Relaxed structures from a DFT study of an adlayer of CO on Si-terminated CoSi2(111)

They can include metastable forms and reference structures, such as a clean host or a free molecule. Learned potentials proposed many of the starting structures, and made any amorphous part.

A slab (CCo36OSi72), relaxed in rev-vdW-DF2 with the first 54 atoms held:
110
Lattice="11.3475 0 0 -5.6737 9.8272 0 0 0 27.5" pbc="T T F"
Si 0 2.184 6
Si 3.783 2.184 6
Si 7.565 2.184 6
Si -1.891 5.46 6
Si 1.891 5.46 6
Si 5.674 5.46 6
Si -3.782 8.735 6
Si 0 8.735 6
Si 3.783 8.735 6
Co 1.891 1.092 6.772
Co 5.674 1.092 6.772
Co 9.456 1.092 6.772
Co 0 4.368 6.772
Co 3.783 4.368 6.772
Co 7.565 4.368 6.772
Co -1.891 7.643 6.772
Co 1.891 7.643 6.772
Co 5.674 7.643 6.772
Si 0 0 7.544
Si 3.783 0 7.544
Si 7.565 0 7.544
Si -1.891 3.276 7.544
Si 1.891 3.276 7.544
Si 5.674 3.276 7.544
Si -3.783 6.552 7.544
Si 0 6.552 7.544
Si 3.783 6.552 7.544
Si 1.891 1.092 9.088
Si 5.674 1.092 9.088
Si 9.456 1.092 9.088
Si 0 4.368 9.088
Si 3.783 4.368 9.088
Si 7.565 4.368 9.088
Si -1.891 7.643 9.088
Si 1.891 7.643 9.088
Si 5.674 7.643 9.088
Co 0 0 9.861
Co 3.783 0 9.861
Co 7.565 0 9.861
Co -1.891 3.276 9.861
Co 1.891 3.276 9.861
Co 5.674 3.276 9.861
Co -3.783 6.552 9.861
Co 0 6.552 9.861
Co 3.783 6.552 9.861
Si 0 2.184 10.633
Si 3.783 2.184 10.633
Si 7.565 2.184 10.633
Si -1.891 5.46 10.633
Si 1.891 5.46 10.633
Si 5.674 5.46 10.633
Si -3.782 8.735 10.633
Si 0 8.735 10.633
Si 3.783 8.735 10.633
Si -1.862 3.28 12.197
Si 1.919 3.259 12.186
Si 5.703 3.259 12.185
Si -3.752 6.538 12.188
Si 0.028 6.536 12.187
Si 3.811 6.537 12.186
Si -5.63 9.802 12.198
Si -1.865 9.808 12.188
Si 1.903 9.801 12.197
Co 0.027 2.169 12.929
Co 3.81 2.168 12.925
Co 7.592 2.169 12.928
Co 1.918 5.444 12.925
Co 5.701 5.444 12.925
Co 3.809 8.72 12.929
Co -1.865 5.472 12.965
Co -3.736 8.709 12.966
Co 0.002 8.707 12.965
Si 1.915 1.081 13.711
Si 5.694 1.08 13.709
Si 9.478 1.08 13.704
Si 0.023 4.358 13.71
Si 3.804 4.356 13.696
Si 7.586 4.357 13.709
Si 1.912 7.629 13.71
Si 5.695 7.629 13.711
Si -1.871 7.632 13.8
Si 0.022 2.174 15.242
Si 3.801 2.198 15.223
Si 7.581 2.175 15.241
Si 1.931 5.437 15.222
Si 5.672 5.437 15.223
Si 3.802 8.722 15.243
Si -1.872 5.468 15.284
Si -3.748 8.716 15.284
Si 0.003 8.716 15.283
Co 1.908 1.08 16.014
Co 5.692 1.081 16.011
Co 9.473 1.083 16.008
Co 0.015 4.358 16.012
Co 3.799 4.359 16.006
Co 7.584 4.359 16.011
Co 1.908 7.636 16.012
Co 5.694 7.636 16.014
Co -1.873 7.635 16.339
Si 0.001 0 16.688
Si 7.589 0 16.683
Si 3.798 0.112 16.694
Si -1.879 3.256 16.683
Si 1.907 3.271 16.697
Si 5.686 3.27 16.694
Si 0.117 6.484 16.693
Si 3.795 6.542 16.697
Si 7.478 6.484 16.695
C -1.864 7.638 18.091
O -1.852 7.637 19.253

A slab (CCo36OSi72), relaxed in rev-vdW-DF2 with the first 54 atoms held:
110
Lattice="11.3475 0 0 -5.6737 9.8272 0 0 0 27.5" pbc="T T F"
Si 0 2.184 6
Si 3.783 2.184 6
Si 7.565 2.184 6
Si -1.891 5.46 6
Si 1.891 5.46 6
Si 5.674 5.46 6
Si -3.782 8.735 6
Si 0 8.735 6
Si 3.783 8.735 6
Co 1.891 1.092 6.772
Co 5.674 1.092 6.772
Co 9.456 1.092 6.772
Co 0 4.368 6.772
Co 3.783 4.368 6.772
Co 7.565 4.368 6.772
Co -1.891 7.643 6.772
Co 1.891 7.643 6.772
Co 5.674 7.643 6.772
Si 0 0 7.544
Si 3.783 0 7.544
Si 7.565 0 7.544
Si -1.891 3.276 7.544
Si 1.891 3.276 7.544
Si 5.674 3.276 7.544
Si -3.783 6.552 7.544
Si 0 6.552 7.544
Si 3.783 6.552 7.544
Si 1.891 1.092 9.088
Si 5.674 1.092 9.088
Si 9.456 1.092 9.088
Si 0 4.368 9.088
Si 3.783 4.368 9.088
Si 7.565 4.368 9.088
Si -1.891 7.643 9.088
Si 1.891 7.643 9.088
Si 5.674 7.643 9.088
Co 0 0 9.861
Co 3.783 0 9.861
Co 7.565 0 9.861
Co -1.891 3.276 9.861
Co 1.891 3.276 9.861
Co 5.674 3.276 9.861
Co -3.783 6.552 9.861
Co 0 6.552 9.861
Co 3.783 6.552 9.861
Si 0 2.184 10.633
Si 3.783 2.184 10.633
Si 7.565 2.184 10.633
Si -1.891 5.46 10.633
Si 1.891 5.46 10.633
Si 5.674 5.46 10.633
Si -3.782 8.735 10.633
Si 0 8.735 10.633
Si 3.783 8.735 10.633
Si -1.859 3.26 12.193
Si 1.92 3.26 12.193
Si 5.704 3.258 12.189
Si -3.749 6.533 12.193
Si 0.029 6.535 12.176
Si 3.811 6.534 12.193
Si -5.643 9.809 12.19
Si -1.858 9.808 12.193
Si 1.921 9.807 12.193
Co 0.028 2.164 12.932
Co 3.811 2.168 12.941
Co 7.592 2.168 12.942
Co -1.862 5.444 12.949
Co 1.917 5.445 12.947
Co 5.702 5.443 12.941
Co -3.757 8.721 12.932
Co 0.029 8.718 12.949
Co 3.814 8.721 12.932
Si 1.914 1.079 13.71
Si 5.696 1.081 13.709
Si 9.48 1.079 13.712
Si 0.023 4.353 13.704
Si 3.807 4.354 13.707
Si 7.585 4.354 13.709
Si -1.871 7.632 13.703
Si 1.916 7.631 13.704
Si 5.697 7.631 13.71
Si 0.021 2.168 15.243
Si -3.765 8.725 15.245
Si 3.807 8.725 15.243
Si 3.802 2.17 15.258
Si 7.589 2.17 15.261
Si -1.885 5.44 15.262
Si 1.926 5.44 15.261
Si 5.696 5.449 15.258
Si 0.02 8.74 15.262
Co 1.905 1.078 16.015
Co 5.693 1.083 16.018
Co 9.483 1.077 16.018
Co 0.018 4.351 15.999
Co 3.803 4.356 16.016
Co 7.582 4.356 16.018
Co -1.878 7.636 15.999
Co 1.916 7.637 15.999
Co 5.693 7.639 16.015
Si 0.017 6.542 16.63
Si -1.878 3.257 16.676
Si 1.906 3.258 16.675
Si 5.688 3.268 16.695
Si -3.778 6.547 16.678
Si 3.806 6.548 16.675
Si -5.659 9.819 16.703
Si -1.885 9.826 16.678
Si 1.914 9.825 16.676
C -0.001 6.555 18.467
O -0.012 6.564 19.62

A slab (C6Co36O6Si72), relaxed in rev-vdW-DF2 with the first 54 atoms held:
120
Lattice="11.3475 0 0 -5.6737 9.8272 0 0 0 27.5" pbc="T T F"
Si 0 2.184 6
Si 3.783 2.184 6
Si 7.565 2.184 6
Si -1.891 5.46 6
Si 1.891 5.46 6
Si 5.674 5.46 6
Si -3.782 8.735 6
Si 0 8.735 6
Si 3.783 8.735 6
Co 1.891 1.092 6.772
Co 5.674 1.092 6.772
Co 9.456 1.092 6.772
Co 0 4.368 6.772
Co 3.783 4.368 6.772
Co 7.565 4.368 6.772
Co -1.891 7.643 6.772
Co 1.891 7.643 6.772
Co 5.674 7.643 6.772
Si 0 0 7.544
Si 3.783 0 7.544
Si 7.565 0 7.544
Si -1.891 3.276 7.544
Si 1.891 3.276 7.544
Si 5.674 3.276 7.544
Si -3.783 6.552 7.544
Si 0 6.552 7.544
Si 3.783 6.552 7.544
Si 1.891 1.092 9.088
Si 5.674 1.092 9.088
Si 9.456 1.092 9.088
Si 0 4.368 9.088
Si 3.783 4.368 9.088
Si 7.565 4.368 9.088
Si -1.891 7.643 9.088
Si 1.891 7.643 9.088
Si 5.674 7.643 9.088
Co 0 0 9.861
Co 3.783 0 9.861
Co 7.565 0 9.861
Co -1.891 3.276 9.861
Co 1.891 3.276 9.861
Co 5.674 3.276 9.861
Co -3.783 6.552 9.861
Co 0 6.552 9.861
Co 3.783 6.552 9.861
Si 0 2.184 10.633
Si 3.783 2.184 10.633
Si 7.565 2.184 10.633
Si -1.891 5.46 10.633
Si 1.891 5.46 10.633
Si 5.674 5.46 10.633
Si -3.782 8.735 10.633
Si 0 8.735 10.633
Si 3.783 8.735 10.633
Si 3.791 0.017 12.151
Si 7.538 0.016 12.152
Si -1.882 3.292 12.151
Si 1.864 3.292 12.152
Si 5.664 3.26 12.151
Si -0.009 6.536 12.151
Si 3.791 6.568 12.151
Si 7.538 6.568 12.152
Si 5.664 9.812 12.151
Co -0.011 2.166 13.001
Co 3.749 2.203 13.001
Co 7.575 2.203 13.001
Co 5.663 5.442 13.001
Co -1.924 5.479 13.001
Co 1.902 5.479 13.001
Co -0.011 8.718 13.001
Co -3.772 8.755 13.001
Co 3.749 8.755 13.001
Si 1.879 1.1 13.682
Si 5.661 1.1 13.679
Si 9.444 1.1 13.682
Si -0.013 4.376 13.679
Si 3.77 4.376 13.682
Si 7.553 4.375 13.682
Si -1.903 7.651 13.682
Si 1.879 7.651 13.682
Si 5.661 7.652 13.678
Si -0.016 2.134 15.268
Si 3.716 2.224 15.268
Si 7.602 2.225 15.268
Si 5.658 5.41 15.268
Si -1.958 5.499 15.268
Si 1.928 5.5 15.268
Si -0.016 8.685 15.268
Si -3.746 8.776 15.268
Si 3.716 8.775 15.268
Co 5.659 1.102 15.992
Co -0.015 4.378 15.993
Co 5.658 7.654 15.992
Co 1.875 1.103 16.425
Co 9.44 1.103 16.425
Co 3.767 4.379 16.425
Co 7.548 4.379 16.425
Co -1.907 7.655 16.425
Co 1.874 7.654 16.425
Si 3.854 0.062 16.639
Si 7.463 0.061 16.636
Si 5.658 3.184 16.639
Si -1.819 3.338 16.64
Si 1.789 3.337 16.637
Si -0.016 6.46 16.64
Si 3.854 6.614 16.64
Si 7.463 6.613 16.636
Si 5.658 9.736 16.64
C 1.874 1.113 18.168
C 9.439 1.104 18.168
C 3.769 4.379 18.168
C 7.543 4.391 18.168
C -1.908 7.658 18.168
C 1.872 7.665 18.168
O 1.872 1.119 19.329
O 9.438 1.106 19.329
O 3.77 4.38 19.329
O 7.538 4.398 19.33
O -1.909 7.661 19.33
O 1.868 7.673 19.329

A slab (C6Co36O6Si72), relaxed in rev-vdW-DF2 with the first 54 atoms held:
120
Lattice="11.3475 0 0 -5.6737 9.8272 0 0 0 27.5" pbc="T T F"
Si 0 2.184 6
Si 3.783 2.184 6
Si 7.565 2.184 6
Si -1.891 5.46 6
Si 1.891 5.46 6
Si 5.674 5.46 6
Si -3.782 8.735 6
Si 0 8.735 6
Si 3.783 8.735 6
Co 1.891 1.092 6.772
Co 5.674 1.092 6.772
Co 9.456 1.092 6.772
Co 0 4.368 6.772
Co 3.783 4.368 6.772
Co 7.565 4.368 6.772
Co -1.891 7.643 6.772
Co 1.891 7.643 6.772
Co 5.674 7.643 6.772
Si 0 0 7.544
Si 3.783 0 7.544
Si 7.565 0 7.544
Si -1.891 3.276 7.544
Si 1.891 3.276 7.544
Si 5.674 3.276 7.544
Si -3.783 6.552 7.544
Si 0 6.552 7.544
Si 3.783 6.552 7.544
Si 1.891 1.092 9.088
Si 5.674 1.092 9.088
Si 9.456 1.092 9.088
Si 0 4.368 9.088
Si 3.783 4.368 9.088
Si 7.565 4.368 9.088
Si -1.891 7.643 9.088
Si 1.891 7.643 9.088
Si 5.674 7.643 9.088
Co 0 0 9.861
Co 3.783 0 9.861
Co 7.565 0 9.861
Co -1.891 3.276 9.861
Co 1.891 3.276 9.861
Co 5.674 3.276 9.861
Co -3.783 6.552 9.861
Co 0 6.552 9.861
Co 3.783 6.552 9.861
Si 0 2.184 10.633
Si 3.783 2.184 10.633
Si 7.565 2.184 10.633
Si -1.891 5.46 10.633
Si 1.891 5.46 10.633
Si 5.674 5.46 10.633
Si -3.782 8.735 10.633
Si 0 8.735 10.633
Si 3.783 8.735 10.633
Si -3.793 6.572 12.139
Si -1.883 9.825 12.136
Si 7.542 0.02 12.15
Si 1.882 3.282 12.171
Si 5.666 3.26 12.151
Si 9.451 3.278 12.163
Si -0.025 6.56 12.152
Si 3.791 6.564 12.159
Si 5.661 9.814 12.152
Co 1.881 5.486 12.943
Co 5.682 5.453 12.95
Co -0.01 2.164 13
Co 3.774 2.167 13.007
Co -1.923 5.476 13.006
Co -3.773 8.751 13.002
Co 3.752 8.752 12.998
Co 7.555 2.191 13.077
Co -0.01 8.739 13.069
Si 1.882 1.094 13.687
Si 5.657 1.099 13.702
Si 9.45 1.093 13.707
Si -0.007 4.375 13.674
Si 3.771 4.379 13.671
Si 7.549 4.384 13.682
Si -1.91 7.648 13.676
Si 1.885 7.643 13.672
Si 5.662 7.644 13.673
Si 5.699 5.446 15.207
Si 1.905 5.523 15.209
Si 0.014 2.152 15.276
Si 3.75 2.189 15.272
Si 7.548 2.237 15.343
Si -1.958 5.503 15.277
Si -3.772 8.75 15.258
Si -0.016 8.703 15.326
Si 3.754 8.722 15.263
Co -0.008 4.38 15.986
Co 3.772 4.383 16
Co 5.667 7.648 16.003
Co 1.875 1.106 16.411
Co 9.453 1.103 16.423
Co 7.557 4.38 16.448
Co 1.884 7.65 16.415
Co -1.906 7.65 16.45
Co 5.66 1.108 16.455
Si 3.761 0.013 16.62
Si 7.562 0.006 16.6
Si -1.803 3.345 16.64
Si 1.882 3.403 16.633
Si 3.865 6.501 16.649
Si 5.567 3.359 16.675
Si -0.004 6.447 16.65
Si 7.457 6.604 16.673
Si 5.667 9.728 16.651
C 5.688 1.128 18.196
C 9.458 1.143 18.166
C 1.833 1.204 18.151
C 7.607 4.32 18.188
C -1.877 7.634 18.191
C 1.91 7.62 18.156
O 1.814 1.246 19.312
O 9.453 1.162 19.328
O 7.628 4.289 19.349
O 1.917 7.608 19.318
O 5.706 1.13 19.357
O -1.861 7.635 19.353

A slab (C6Co36O6Si72), relaxed in rev-vdW-DF2 with the first 54 atoms held:
120
Lattice="11.3475 0 0 -5.6737 9.8272 0 0 0 27.5" pbc="T T F"
Si 0 2.184 6
Si 3.783 2.184 6
Si 7.565 2.184 6
Si -1.891 5.46 6
Si 1.891 5.46 6
Si 5.674 5.46 6
Si -3.782 8.735 6
Si 0 8.735 6
Si 3.783 8.735 6
Co 1.891 1.092 6.772
Co 5.674 1.092 6.772
Co 9.456 1.092 6.772
Co 0 4.368 6.772
Co 3.783 4.368 6.772
Co 7.565 4.368 6.772
Co -1.891 7.643 6.772
Co 1.891 7.643 6.772
Co 5.674 7.643 6.772
Si 0 0 7.544
Si 3.783 0 7.544
Si 7.565 0 7.544
Si -1.891 3.276 7.544
Si 1.891 3.276 7.544
Si 5.674 3.276 7.544
Si -3.783 6.552 7.544
Si 0 6.552 7.544
Si 3.783 6.552 7.544
Si 1.891 1.092 9.088
Si 5.674 1.092 9.088
Si 9.456 1.092 9.088
Si 0 4.368 9.088
Si 3.783 4.368 9.088
Si 7.565 4.368 9.088
Si -1.891 7.643 9.088
Si 1.891 7.643 9.088
Si 5.674 7.643 9.088
Co 0 0 9.861
Co 3.783 0 9.861
Co 7.565 0 9.861
Co -1.891 3.276 9.861
Co 1.891 3.276 9.861
Co 5.674 3.276 9.861
Co -3.783 6.552 9.861
Co 0 6.552 9.861
Co 3.783 6.552 9.861
Si 0 2.184 10.633
Si 3.783 2.184 10.633
Si 7.565 2.184 10.633
Si -1.891 5.46 10.633
Si 1.891 5.46 10.633
Si 5.674 5.46 10.633
Si -3.782 8.735 10.633
Si 0 8.735 10.633
Si 3.783 8.735 10.633
Si 3.772 0.016 12.135
Si 1.889 3.277 12.136
Si 5.654 3.276 12.135
Si 0.003 0.011 12.158
Si 7.542 0.013 12.16
Si 9.447 3.285 12.164
Si 3.774 6.543 12.158
Si -0.013 6.555 12.164
Si 7.561 6.554 12.163
Co 3.771 8.742 12.903
Co 0.007 2.201 13.005
Co 7.535 2.202 13.004
Co 1.88 5.445 13.005
Co 5.664 5.444 13.006
Co -3.774 8.751 13.006
Co -0.031 8.752 13.004
Co 3.77 2.191 13.06
Co -1.9 5.465 13.079
Si 1.877 1.097 13.671
Si 5.662 1.099 13.674
Si 9.444 1.092 13.67
Si -0.002 4.369 13.71
Si 3.771 4.378 13.671
Si 7.546 4.371 13.711
Si -1.904 7.658 13.711
Si 1.885 7.653 13.67
Si 5.656 7.654 13.671
Si 3.766 8.744 15.144
Si 0.002 2.171 15.27
Si 3.764 2.195 15.307
Si 7.532 2.171 15.269
Si 1.903 5.464 15.27
Si 5.628 5.463 15.271
Si -3.809 8.773 15.271
Si -0.005 8.77 15.269
Si -1.906 5.468 15.356
Co 9.44 1.096 16.005
Co 1.879 7.655 16.005
Co 5.655 7.654 16.005
Co 1.87 1.099 16.431
Co 5.66 1.099 16.424
Co -0.02 4.379 16.438
Co 3.765 4.382 16.431
Co 7.55 4.378 16.438
Co -1.908 7.651 16.438
Si 3.766 0.003 16.615
Si 1.869 3.288 16.619
Si 5.663 3.288 16.614
Si 9.441 3.17 16.659
Si 0.084 6.617 16.659
Si 7.452 6.616 16.654
Si 3.768 6.689 16.663
Si 1.987 9.772 16.661
Si 5.548 9.771 16.663
C 1.797 1.063 18.171
C 5.726 1.062 18.165
C -0.076 4.412 18.179
C 7.598 4.41 18.18
C 3.761 4.464 18.171
C -1.911 7.594 18.18
O 1.768 1.05 19.332
O 5.751 1.049 19.326
O -0.101 4.428 19.34
O 7.617 4.424 19.341
O 3.759 4.496 19.332
O -1.912 7.569 19.341

A slab (C6Co36O6Si72), relaxed in rev-vdW-DF2 with the first 54 atoms held:
120
Lattice="11.3475 0 0 -5.6737 9.8272 0 0 0 27.5" pbc="T T F"
Si 0 2.184 6
Si 3.783 2.184 6
Si 7.565 2.184 6
Si -1.891 5.46 6
Si 1.891 5.46 6
Si 5.674 5.46 6
Si -3.782 8.735 6
Si 0 8.735 6
Si 3.783 8.735 6
Co 1.891 1.092 6.772
Co 5.674 1.092 6.772
Co 9.456 1.092 6.772
Co 0 4.368 6.772
Co 3.783 4.368 6.772
Co 7.565 4.368 6.772
Co -1.891 7.643 6.772
Co 1.891 7.643 6.772
Co 5.674 7.643 6.772
Si 0 0 7.544
Si 3.783 0 7.544
Si 7.565 0 7.544
Si -1.891 3.276 7.544
Si 1.891 3.276 7.544
Si 5.674 3.276 7.544
Si -3.783 6.552 7.544
Si 0 6.552 7.544
Si 3.783 6.552 7.544
Si 1.891 1.092 9.088
Si 5.674 1.092 9.088
Si 9.456 1.092 9.088
Si 0 4.368 9.088
Si 3.783 4.368 9.088
Si 7.565 4.368 9.088
Si -1.891 7.643 9.088
Si 1.891 7.643 9.088
Si 5.674 7.643 9.088
Co 0 0 9.861
Co 3.783 0 9.861
Co 7.565 0 9.861
Co -1.891 3.276 9.861
Co 1.891 3.276 9.861
Co 5.674 3.276 9.861
Co -3.783 6.552 9.861
Co 0 6.552 9.861
Co 3.783 6.552 9.861
Si 0 2.184 10.633
Si 3.783 2.184 10.633
Si 7.565 2.184 10.633
Si -1.891 5.46 10.633
Si 1.891 5.46 10.633
Si 5.674 5.46 10.633
Si -3.782 8.735 10.633
Si 0 8.735 10.633
Si 3.783 8.735 10.633
Si -0.012 6.578 12.149
Si -0.001 0.017 12.171
Si 3.753 -0.001 12.151
Si 1.877 3.261 12.168
Si 5.685 3.296 12.165
Si 9.43 3.285 12.165
Si -3.778 6.552 12.152
Si 3.752 6.568 12.168
Si 1.882 9.815 12.161
Co 3.797 2.186 12.937
Co 1.857 5.454 12.944
Co 5.662 5.496 12.942
Co -0.038 2.194 13.01
Co 7.558 2.165 12.993
Co -1.882 5.478 12.994
Co -3.801 8.72 13.006
Co -0.036 8.755 12.997
Co 3.786 8.753 12.997
Si 1.892 1.107 13.67
Si 5.659 1.102 13.698
Si -0.015 4.374 13.703
Si 3.77 4.378 13.667
Si 7.547 4.377 13.675
Si 1.871 7.645 13.682
Si -1.908 7.65 13.704
Si 5.659 7.653 13.725
Si 9.44 1.095 13.752
Si 3.828 2.204 15.205
Si 1.839 5.42 15.211
Si 5.634 5.512 15.203
Si -0.02 2.223 15.291
Si 7.516 2.166 15.264
Si -1.857 5.506 15.264
Si -3.801 8.712 15.28
Si 3.785 8.725 15.271
Si -0.072 8.766 15.264
Co 1.91 1.121 15.966
Co 3.774 4.389 15.994
Co 7.546 4.385 15.986
Co 1.859 7.643 15.997
Co 5.677 1.114 16.381
Co 9.43 1.1 16.369
Co -0.02 4.367 16.386
Co -1.915 7.659 16.405
Co 5.647 7.656 16.368
Si 3.703 0.08 16.624
Si 1.988 3.25 16.637
Si 9.349 3.344 16.61
Si 5.652 3.403 16.642
Si 3.661 6.501 16.635
Si 7.541 6.461 16.626
Si 1.865 9.723 16.625
Si 0.057 0.055 16.699
Si 0.064 6.597 16.651
C 5.666 1.157 18.124
C 9.233 1.174 18.104
C 0.013 4.27 18.127
C 5.556 7.454 18.101
C -1.951 7.704 18.149
C 0.676 0.413 18.422
O 5.65 1.171 19.286
O 9.116 1.224 19.261
O 0.021 4.212 19.288
O 5.519 7.341 19.259
O -1.98 7.731 19.311
O 1.056 0.639 19.485

A slab (C9Co36O9Si72), relaxed in rev-vdW-DF2 with the first 54 atoms held:
126
Lattice="11.3475 0 0 -5.6737 9.8272 0 0 0 27.5" pbc="T T F"
Si 0 2.184 6
Si 3.783 2.184 6
Si 7.565 2.184 6
Si -1.891 5.46 6
Si 1.891 5.46 6
Si 5.674 5.46 6
Si -3.782 8.735 6
Si 0 8.735 6
Si 3.783 8.735 6
Co 1.891 1.092 6.772
Co 5.674 1.092 6.772
Co 9.456 1.092 6.772
Co 0 4.368 6.772
Co 3.783 4.368 6.772
Co 7.565 4.368 6.772
Co -1.891 7.643 6.772
Co 1.891 7.643 6.772
Co 5.674 7.643 6.772
Si 0 0 7.544
Si 3.783 0 7.544
Si 7.565 0 7.544
Si -1.891 3.276 7.544
Si 1.891 3.276 7.544
Si 5.674 3.276 7.544
Si -3.783 6.552 7.544
Si 0 6.552 7.544
Si 3.783 6.552 7.544
Si 1.891 1.092 9.088
Si 5.674 1.092 9.088
Si 9.456 1.092 9.088
Si 0 4.368 9.088
Si 3.783 4.368 9.088
Si 7.565 4.368 9.088
Si -1.891 7.643 9.088
Si 1.891 7.643 9.088
Si 5.674 7.643 9.088
Co 0 0 9.861
Co 3.783 0 9.861
Co 7.565 0 9.861
Co -1.891 3.276 9.861
Co 1.891 3.276 9.861
Co 5.674 3.276 9.861
Co -3.783 6.552 9.861
Co 0 6.552 9.861
Co 3.783 6.552 9.861
Si 0 2.184 10.633
Si 3.783 2.184 10.633
Si 7.565 2.184 10.633
Si -1.891 5.46 10.633
Si 1.891 5.46 10.633
Si 5.674 5.46 10.633
Si -3.782 8.735 10.633
Si 0 8.735 10.633
Si 3.783 8.735 10.633
Si 7.569 0.001 12.143
Si -1.886 3.275 12.148
Si 1.902 3.278 12.149
Si 5.668 3.263 12.136
Si -3.784 6.555 12.143
Si 0.001 6.553 12.143
Si -1.888 9.814 12.128
Si 0.004 0.001 12.157
Si 3.789 6.552 12.162
Co 3.783 2.155 13.005
Co 5.676 5.441 12.983
Co 1.889 5.472 13.028
Co -3.776 8.743 13.027
Co 3.78 8.749 13.018
Co 0.007 2.191 13.057
Co 7.565 2.184 13.058
Co -1.895 5.462 13.076
Co 0.002 8.732 13.058
Si 5.67 1.092 13.628
Si 7.551 4.37 13.635
Si -1.898 7.653 13.637
Si 1.896 1.088 13.683
Si 9.46 1.096 13.686
Si 0.01 4.378 13.654
Si 3.783 4.35 13.683
Si 1.902 7.648 13.683
Si 5.673 7.624 13.675
Si 5.671 5.422 15.242
Si 3.795 2.125 15.257
Si 0.03 2.213 15.306
Si 7.548 2.204 15.305
Si -1.904 5.468 15.322
Si 1.935 5.477 15.282
Si -3.795 8.743 15.277
Si -0.009 8.729 15.299
Si 3.821 8.766 15.262
Co 3.797 4.27 16.121
Co 5.685 7.576 16.105
Co 1.899 1.079 16.392
Co 9.463 1.12 16.386
Co 1.907 7.66 16.38
Co 5.678 1.058 16.461
Co 7.562 4.345 16.479
Co 0.024 4.39 16.471
Co -1.901 7.635 16.48
Si 7.586 0.007 16.591
Si -1.873 3.297 16.629
Si 1.943 3.28 16.629
Si 5.64 3.262 16.633
Si 7.519 6.544 16.618
Si 0.014 6.567 16.615
Si -1.897 9.814 16.632
Si 3.83 6.526 16.672
Si 5.676 9.791 16.709
C 3.849 5.138 17.936
C 5.653 8.335 17.92
C 9.469 1.142 18.136
C 1.868 1.164 18.139
C 1.947 7.695 18.13
C 5.699 1.069 18.201
C 0.04 4.374 18.215
C 7.562 4.368 18.222
C -1.912 7.601 18.222
O 3.886 4.809 19.073
O 5.621 8.004 19.06
O 9.469 1.146 19.297
O 1.846 1.192 19.3
O 1.956 7.709 19.291
O 5.712 1.07 19.361
O 0.042 4.369 19.375
O 7.573 4.376 19.382
O -1.91 7.582 19.382

A slab (C9Co36O9Si72), relaxed in rev-vdW-DF2 with the first 54 atoms held:
126
Lattice="11.3475 0 0 -5.6737 9.8272 0 0 0 27.5" pbc="T T F"
Si 0 2.184 6
Si 3.783 2.184 6
Si 7.565 2.184 6
Si -1.891 5.46 6
Si 1.891 5.46 6
Si 5.674 5.46 6
Si -3.782 8.735 6
Si 0 8.735 6
Si 3.783 8.735 6
Co 1.891 1.092 6.772
Co 5.674 1.092 6.772
Co 9.456 1.092 6.772
Co 0 4.368 6.772
Co 3.783 4.368 6.772
Co 7.565 4.368 6.772
Co -1.891 7.643 6.772
Co 1.891 7.643 6.772
Co 5.674 7.643 6.772
Si 0 0 7.544
Si 3.783 0 7.544
Si 7.565 0 7.544
Si -1.891 3.276 7.544
Si 1.891 3.276 7.544
Si 5.674 3.276 7.544
Si -3.783 6.552 7.544
Si 0 6.552 7.544
Si 3.783 6.552 7.544
Si 1.891 1.092 9.088
Si 5.674 1.092 9.088
Si 9.456 1.092 9.088
Si 0 4.368 9.088
Si 3.783 4.368 9.088
Si 7.565 4.368 9.088
Si -1.891 7.643 9.088
Si 1.891 7.643 9.088
Si 5.674 7.643 9.088
Co 0 0 9.861
Co 3.783 0 9.861
Co 7.565 0 9.861
Co -1.891 3.276 9.861
Co 1.891 3.276 9.861
Co 5.674 3.276 9.861
Co -3.783 6.552 9.861
Co 0 6.552 9.861
Co 3.783 6.552 9.861
Si 0 2.184 10.633
Si 3.783 2.184 10.633
Si 7.565 2.184 10.633
Si -1.891 5.46 10.633
Si 1.891 5.46 10.633
Si 5.674 5.46 10.633
Si -3.782 8.735 10.633
Si 0 8.735 10.633
Si 3.783 8.735 10.633
Si -1.881 3.281 12.138
Si 1.886 3.285 12.142
Si -0.003 6.532 12.131
Si 7.557 6.555 12.147
Si -1.889 9.816 12.138
Si 7.559 0.001 12.151
Si 5.666 3.278 12.163
Si 3.782 6.553 12.164
Si 5.67 9.823 12.151
Co 3.765 2.174 12.959
Co 7.579 2.203 13.004
Co 1.888 5.466 13.034
Co 5.672 5.471 13.033
Co -0.004 8.702 12.977
Co 0.001 2.188 13.072
Co -1.902 5.454 13.068
Co -3.785 8.735 13.055
Co 3.775 8.743 13.054
Si 1.899 1.097 13.645
Si 5.669 1.083 13.639
Si 0.003 4.377 13.643
Si -1.889 7.646 13.635
Si 9.447 1.104 13.66
Si 3.78 4.343 13.702
Si 7.547 4.366 13.674
Si 1.879 7.644 13.69
Si 5.667 7.648 13.712
Si 3.744 2.148 15.224
Si -0.027 8.685 15.227
Si 0.006 2.2 15.321
Si 7.55 2.199 15.266
Si -1.904 5.45 15.307
Si 1.896 5.462 15.283
Si 5.628 5.455 15.287
Si -3.752 8.761 15.307
Si 3.728 8.776 15.306
Co 5.657 1.039 15.938
Co 3.767 4.288 16.162
Co 7.515 4.359 16.445
Co 1.86 7.65 16.37
Co 5.658 7.669 16.366
Co 1.886 1.068 16.459
Co 9.429 1.107 16.454
Co -0.011 4.364 16.476
Co -1.911 7.624 16.454
Si 3.869 0.032 16.649
Si 7.448 0.049 16.648
Si 11.325 0.018 16.615
Si 1.921 3.267 16.646
Si 9.426 3.284 16.63
Si -0.012 6.55 16.62
Si 7.534 6.55 16.591
Si 5.608 3.153 16.714
Si 3.761 6.534 16.687
C 3.779 5.115 17.931
C 1.892 7.724 18.117
C 5.642 7.689 18.116
C 1.902 1.058 18.201
C 9.368 1.072 18.194
C 0 4.355 18.219
C 7.617 4.511 18.179
C -1.958 7.651 18.193
C 5.479 2.566 18.503
O 3.824 4.836 19.088
O 7.707 4.594 19.336
O 1.912 7.747 19.279
O 5.636 7.694 19.278
O 1.908 1.055 19.363
O 9.34 1.065 19.356
O 0.002 4.349 19.379
O -1.976 7.67 19.354
O 5.367 2.152 19.566
